Relaxed structures from a DFT study of a free-standing 0.48 nm diameter [001] nanowire of Mo2N (I41/amd); 12 atoms per repeat

They can include metastable forms, forms that only their symmetry keeps from distorting, and reference structures, such as a clean host or a free molecule. Many lattices were held, and may come from another functional.

A wire (8 Mo and 4 N atoms), relaxed in PBEsol:
12
Lattice="7.925 0 0 0 14 0 0 -7 12.1244" pbc="T F F"
N 1.881 2.346 4.88
N 0 4.623 4.939
Mo 7.794 2.67 5.095
Mo 3.996 2.538 5.211
Mo 2.185 4.361 5.153
Mo 5.74 4.409 5.199
Mo 1.917 2.553 6.884
Mo 0.133 4.469 6.892
Mo 6.011 2.679 7.01
Mo 3.931 4.351 7.024
N 3.965 2.32 7.243
N 6.045 4.681 7.215

A wire (8 Mo and 4 N atoms), relaxed in PBEsol:
12
Lattice="7.925 0 0 0 14 0 0 -7 12.1244" pbc="T F F"
N 1.981 2.332 4.894
N 7.924 4.667 4.895
Mo 7.831 2.659 5.119
Mo 2.074 4.342 5.119
Mo 4.056 2.557 5.221
Mo 5.85 4.444 5.221
Mo 1.888 2.557 6.904
Mo 0.094 4.443 6.904
Mo 6.037 2.659 7.006
Mo 3.869 4.342 7.005
N 3.962 2.332 7.23
N 5.945 4.667 7.229

A wire (8 Mo and 4 N atoms), relaxed in r2SCAN:
12
Lattice="7.925 0 0 0 14 0 0 -7 12.1244" pbc="T F F"
N 1.977 2.312 4.876
N 0.002 4.687 4.876
Mo 7.816 2.656 5.115
Mo 2.09 4.343 5.111
Mo 4.07 2.55 5.216
Mo 5.838 4.451 5.218
Mo 1.88 2.548 6.905
Mo 0.11 4.448 6.906
Mo 6.047 2.658 7.014
Mo 3.858 4.347 7.012
N 3.963 2.314 7.248
N 5.95 4.687 7.249

A wire (8 Mo and 4 N atoms, net moment 1.7 μB), relaxed in r2SCAN:
12
Lattice="7.925 0 0 0 14 0 0 -7 12.1244" pbc="T F F"
N 1.979 2.325 4.888
N 0.002 4.674 4.888
Mo 7.801 2.649 5.113
Mo 2.107 4.351 5.112
Mo 4.086 2.55 5.21
Mo 5.821 4.45 5.211
Mo 1.861 2.55 6.913
Mo 0.126 4.45 6.913
Mo 6.066 2.65 7.013
Mo 3.841 4.352 7.012
N 3.963 2.325 7.237
N 5.948 4.675 7.236
